Relaxed crystal structures

GdPd6Bi (P4/mmm), relaxed in r2SCAN:
{"group": "P4/mmm", "cell": {"a": 4.11, "c": 8.194}, "sites": [["Gd", "1a", 0, 0, 0], ["Bi", "1b", 0, 0, 0.5], ["Pd", "1c", 0.5, 0.5, 0], ["Pd", "1d", 0.5, 0.5, 0.5], ["Pd", "4i", 0, 0.5, 0.2516]]}

GdRhPd5Bi (P4/mmm), relaxed in r2SCAN:
{"group": "P4/mmm", "cell": {"a": 4.059, "c": 8.301}, "sites": [["Gd", "1a", 0, 0, 0], ["Bi", "1b", 0, 0, 0.5], ["Pd", "1c", 0.5, 0.5, 0], ["Rh", "1d", 0.5, 0.5, 0.5], ["Pd", "4i", 0, 0.5, 0.2519]]}

GdPd5PtBi (P4/mmm), relaxed in r2SCAN:
{"group": "P4/mmm", "cell": {"a": 4.104, "c": 8.24}, "sites": [["Gd", "1a", 0, 0, 0], ["Bi", "1b", 0, 0, 0.5], ["Pd", "1c", 0.5, 0.5, 0], ["Pt", "1d", 0.5, 0.5, 0.5], ["Pd", "4i", 0, 0.5, 0.2506]]}
